Relaxed structures: Pnma NiSi(111) on R-3m CaGa2As2(10-14)

3 cells of NiSi(111) on 3 of CaGa2As2(10-14), with [1-21] along [3-2-1-1]; the film is strained by +2.3% and −2.9% in the plane and +0.6% along its normal. The learned potential PET-MAD placed the film on the substrate, for up to three pairs of terminations. DFT then relaxed up to 6 Å on each side of the interface, with the rest of the substrate held and the rest of the film rigid, and the same atoms of each slab alone.

The interface (48 As, 24 Ca, 48 Ga, 60 Ni and 60 Si atoms), relaxed in r2SCAN+rVV10:
240
Lattice="3.9761 9.4823 0 -11.9283 0 0 0 0 50.4" pbc="T T F"
As -7.953 5.048 7.638
As -3.977 5.048 7.638
As -0.001 5.048 7.638
Ga -9.941 3.596 7.656
Ga -5.965 3.596 7.656
Ga -1.989 3.596 7.656
Ca -5.968 7.285 7.797
Ca -1.991 7.285 7.797
Ca 1.985 7.285 7.797
As -7.954 9.4 7.756
As -3.978 9.4 7.756
As -0.002 9.4 7.756
Ga -9.941 1.243 8.323
Ga -5.965 1.243 8.323
Ga -1.989 1.243 8.323
Ga -7.949 5.274 10.214
Ga -3.973 5.274 10.214
Ga 0.003 5.274 10.214
As -5.962 6.713 10.71
As -1.986 6.713 10.71
As 1.99 6.713 10.71
Ca -7.952 8.961 10.748
Ca -3.976 8.961 10.748
Ca 0 8.961 10.748
As -9.939 1.693 10.86
As -5.963 1.693 10.86
As -1.987 1.693 10.86
Ga -7.951 3.135 11.371
Ga -3.975 3.135 11.371
Ga 0.001 3.135 11.371
Ga -5.964 6.947 13.202
Ga -1.988 6.947 13.202
Ga 1.988 6.947 13.202
As -7.952 8.395 13.713
As -3.976 8.395 13.713
As 0 8.395 13.713
Ca -9.94 1.146 13.789
Ca -5.964 1.146 13.789
Ca -1.988 1.146 13.789
As -7.952 3.379 13.865
As -3.976 3.379 13.865
As 0 3.379 13.865
Ga -5.964 4.827 14.375
Ga -1.988 4.827 14.375
Ga 1.988 4.827 14.375
Ga -7.952 8.614 16.215
Ga -3.976 8.614 16.215
Ga 0 8.614 16.215
As -9.94 0.58 16.726
As -5.964 0.58 16.726
As -1.988 0.58 16.726
Ca -7.952 2.813 16.802
Ca -3.976 2.813 16.802
Ca 0 2.813 16.802
As -5.964 5.047 16.878
As -1.988 5.047 16.878
As 1.988 5.047 16.878
Ga -7.952 6.494 17.388
Ga -3.976 6.494 17.388
Ga 0 6.494 17.388
Ga -9.94 0.799 19.228
Ga -5.964 0.799 19.228
Ga -1.988 0.799 19.228
As -7.952 2.247 19.738
As -3.976 2.247 19.738
As 0 2.247 19.738
Ca -9.94 4.481 19.814
Ca -5.964 4.481 19.814
Ca -1.988 4.481 19.814
As -7.952 6.714 19.89
As -3.976 6.714 19.89
As 0 6.714 19.89
Ga -5.964 8.162 20.401
Ga -1.988 8.162 20.401
Ga 1.988 8.162 20.401
Ga -7.952 2.467 22.241
Ga -3.976 2.467 22.241
Ga 0 2.467 22.241
As -9.94 3.914 22.751
As -5.964 3.914 22.751
As -1.988 3.914 22.751
Ca -7.952 6.148 22.827
Ca -3.976 6.148 22.827
Ca 0 6.148 22.827
As -5.964 8.381 22.903
As -1.988 8.381 22.903
As 1.988 8.381 22.903
Ga -7.952 0.346 23.414
Ga -3.976 0.346 23.414
Ga 0 0.346 23.414
Ga -9.914 4.137 25.26
Ga -5.981 4.189 25.258
Ga -2.005 4.153 25.261
As 0.02 5.567 25.717
As -3.993 5.657 25.674
As -7.969 5.656 25.755
As -7.909 0.542 25.911
As -4.006 0.601 25.922
As -0.012 0.578 25.919
Ca -1.966 7.795 25.864
Ca -5.973 7.875 25.853
Ca 1.957 7.866 25.854
Ga -9.895 1.954 26.369
Ga -2 2.012 26.447
Ga -5.99 2.058 26.442
Ga 0.012 5.747 28.201
Ga -4.03 5.95 28.154
Ga -7.951 5.997 28.266
As -1.956 7.152 28.835
As -5.978 7.431 28.826
As 1.889 7.378 28.801
Ca -4.117 0.11 28.917
As -9.874 2.273 28.857
Ca -0.037 0.096 28.965
As -2.01 2.304 28.963
As -6.086 2.386 28.964
Ca -3.941 9.476 28.954
Ga -4.008 3.728 29.052
Ga 0.081 3.658 29.531
Ga -8.066 3.926 29.49
Si 1.151 7.357 31.128
Si -9.664 1.126 31.195
Ni -6.148 8.312 31.205
Si -4.265 4.189 31.345
Si -1.427 6.868 31.279
Ni -4.987 1.947 31.428
Ni 0.382 5.222 31.441
Si -2.803 1.212 31.522
Si -9.438 4.363 31.511
Si -4.049 7.529 31.617
Si -6.387 0.148 31.661
Si -7.735 6.775 31.742
Ni -0.35 8.895 31.805
Ni 0.791 2.681 31.895
Si -1.219 3.823 31.917
Ni -5.723 5.769 31.909
Si 0.025 0.401 31.97
Si -6.614 3.569 31.988
Ni -3.21 5.745 32.649
Ni -8.667 2.587 32.72
Ni 2.013 8.917 32.656
Ni 2.306 6.284 32.83
Ni -3.016 3.083 32.914
Ni -4.349 9.449 32.872
Si -6.412 8.43 33.599
Si -5.152 2.127 33.673
Si 0.181 5.267 33.702
Ni -1.915 9.417 33.931
Ni -0.63 3.053 34.016
Ni -7.226 6.252 33.967
Si 0.179 8.611 34.049
Si -2.235 1.284 34.118
Si -10.467 2.288 34.1
Si -8.884 4.497 34.088
Si -5.12 5.451 34.063
Si -3.527 7.651 34.114
Ni -0.137 0.455 34.268
Ni -6.796 3.659 34.3
Ni -1.436 6.824 34.28
Si -7.575 1.462 34.467
Si -2.262 4.663 34.492
Si 3.031 7.771 34.457
Ni -9.646 0.468 35.198
Ni -4.335 3.642 35.194
Ni 0.962 6.805 35.196
Ni -4.052 1.008 35.488
Ni 1.251 4.181 35.486
Ni -5.352 7.34 35.468
Si -6.135 0.051 36.194
Si -0.842 3.214 36.232
Si -7.458 6.376 36.206
Ni -1.626 1.029 36.416
Ni -8.253 4.19 36.416
Ni -2.952 7.351 36.416
Si -11.485 0.223 36.572
Si -9.864 2.369 36.623
Si -6.184 3.384 36.572
Si -4.562 5.53 36.623
Si -0.882 6.545 36.572
Si 0.739 8.691 36.623
Ni -7.791 1.569 36.78
Ni -2.489 4.729 36.78
Ni 2.812 7.89 36.78
Si -3.289 2.549 36.998
Si 2.012 5.71 36.998
Si -4.614 8.871 36.998
Ni -5.359 1.574 37.694
Ni -0.057 4.734 37.694
Ni -6.684 7.895 37.694
Ni 0.235 2.092 37.971
Ni -6.392 5.253 37.971
Ni -1.09 8.414 37.971
Si -1.835 1.119 38.693
Si -8.462 4.28 38.693
Si -3.161 7.441 38.693
Ni -9.263 2.098 38.901
Ni -3.962 5.258 38.901
Ni 1.34 8.419 38.901
Si -10.86 0.303 39.119
Si -7.175 1.264 39.078
Si -5.558 3.463 39.119
Si -1.874 4.425 39.078
Si -0.257 6.624 39.119
Si -8.501 7.585 39.078
Ni -3.488 2.623 39.283
Ni 1.814 5.784 39.283
Ni -4.813 8.945 39.283
Si -4.324 0.459 39.472
Si 0.977 3.62 39.472
Si -5.65 6.78 39.472
Ni -1.095 2.633 40.25
Ni -7.722 5.794 40.25
Ni -2.421 8.955 40.25
Ni -0.748 0.003 40.398
Ni -7.375 3.164 40.398
Ni -2.073 6.325 40.398
Si -9.523 2.185 41.184
Si -4.221 5.346 41.184
Si 1.08 8.507 41.184
Ni -5.042 3.155 41.36
Ni 0.26 6.316 41.36
Ni -6.367 9.477 41.36
Ni -4.47 0.614 41.698
Si -6.571 1.403 41.672
Si -2.946 2.421 41.677
Ni 0.832 3.775 41.698
Si -1.27 4.564 41.672
Si -9.573 5.581 41.677
Ni -5.795 6.935 41.698
Si -7.897 7.725 41.672
Si -4.272 8.742 41.677
Si 0.072 1.582 42.028
Si -6.555 4.743 42.028
Si -1.253 7.903 42.028
Ni -1.924 0.644 42.431
Ni -8.55 3.805 42.431
Ni -3.249 6.966 42.431
Ni -8.429 1.172 42.797
Ni -3.127 4.333 42.797
Ni 2.174 7.494 42.797

The strained slab of Pnma NiSi(111) alone (60 Ni and 60 Si atoms), relaxed in r2SCAN+rVV10:
120
Lattice="3.9761 9.4823 0 -11.9283 0 0 0 0 25.6" pbc="T T F"
Si -9.584 0.943 6.994
Si -4.282 4.103 6.994
Si 1.019 7.264 6.994
Si -6.443 0.16 7.339
Si -2.761 1.269 7.265
Ni -4.948 1.944 7.271
Si -1.141 3.32 7.339
Si -9.387 4.429 7.265
Ni 0.354 5.105 7.271
Si -7.768 6.481 7.339
Si -4.086 7.59 7.265
Ni -6.273 8.265 7.271
Ni 0.956 2.614 7.562
Ni -5.671 5.775 7.562
Ni -0.37 8.936 7.562
Si 0.016 0.445 7.689
Si -6.611 3.606 7.689
Si -1.309 6.767 7.689
Ni -8.589 2.603 8.4
Ni -3.288 5.764 8.399
Ni 2.014 8.925 8.399
Ni -2.994 3.13 8.703
Ni 2.308 6.29 8.703
Ni -4.319 9.451 8.703
Si -5.116 2.141 9.463
Si 0.186 5.302 9.463
Si -6.441 8.462 9.463
Ni -0.59 3.11 9.686
Ni -7.217 6.271 9.686
Ni -1.916 9.431 9.686
Si -10.431 2.27 9.771
Si -5.13 5.431 9.771
Si 0.172 8.592 9.771
Si -2.233 1.311 9.859
Si -8.86 4.472 9.859
Si -3.559 7.632 9.859
Ni -0.154 0.491 10.055
Ni -6.78 3.652 10.055
Ni -1.479 6.812 10.055
Si -7.571 1.483 10.226
Si -2.27 4.644 10.226
Si 3.032 7.805 10.226
Ni -9.637 0.489 10.982
Ni -4.336 3.65 10.982
Ni 0.966 6.811 10.982
Ni -4.041 1.002 11.235
Ni 1.261 4.163 11.235
Ni -5.366 7.324 11.235
Si -6.13 0.041 11.947
Si -0.829 3.202 11.947
Si -7.456 6.363 11.947
Ni -1.628 1.021 12.176
Ni -8.255 4.181 12.176
Ni -2.953 7.342 12.176
Si -11.486 0.215 12.333
Si -6.185 3.376 12.333
Si -0.883 6.537 12.333
Si -9.865 2.361 12.383
Si -4.564 5.522 12.383
Si 0.738 8.682 12.383
Ni -7.792 1.56 12.541
Ni -2.49 4.721 12.541
Ni 2.811 7.882 12.541
Si -3.29 2.541 12.758
Si 2.011 5.701 12.758
Si -4.616 8.862 12.758
Ni -5.36 1.565 13.454
Ni -0.058 4.726 13.454
Ni -6.685 7.887 13.454
Ni 0.234 2.084 13.731
Ni -6.393 5.245 13.731
Ni -1.092 8.406 13.731
Si -1.836 1.111 14.454
Si -8.463 4.272 14.454
Si -3.162 7.432 14.454
Ni -9.264 2.089 14.662
Ni -3.963 5.25 14.662
Ni 1.339 8.411 14.662
Si -7.176 1.255 14.839
Si -1.875 4.416 14.839
Si -8.502 7.577 14.839
Si -10.861 0.294 14.879
Si -5.559 3.455 14.879
Si -0.258 6.616 14.879
Ni -3.489 2.615 15.044
Ni 1.813 5.775 15.044
Ni -4.814 8.936 15.044
Si -4.325 0.45 15.233
Si 0.976 3.611 15.233
Si -5.651 6.772 15.233
Ni -1.097 2.625 16.01
Ni -7.723 5.785 16.01
Ni -2.422 8.946 16.01
Ni -7.376 3.156 16.158
Ni -2.075 6.317 16.158
Ni 3.227 9.477 16.158
Si -9.524 2.177 16.945
Si -4.222 5.338 16.945
Si 1.079 8.498 16.945
Ni -5.043 3.147 17.12
Ni 0.259 6.308 17.12
Ni -6.368 9.469 17.12
Si -6.572 1.395 17.432
Si -2.948 2.412 17.438
Si -1.271 4.556 17.432
Si -9.574 5.573 17.438
Si -7.898 7.716 17.432
Si -4.273 8.734 17.438
Ni -4.471 0.605 17.459
Ni 0.831 3.766 17.459
Ni -5.796 6.927 17.459
Si 0.071 1.573 17.789
Si -6.556 4.734 17.789
Si -1.254 7.895 17.789
Ni -1.925 0.636 18.192
Ni -8.552 3.797 18.192
Ni -3.25 6.957 18.192
Ni -8.43 1.164 18.557
Ni -3.128 4.324 18.557
Ni 2.173 7.485 18.557
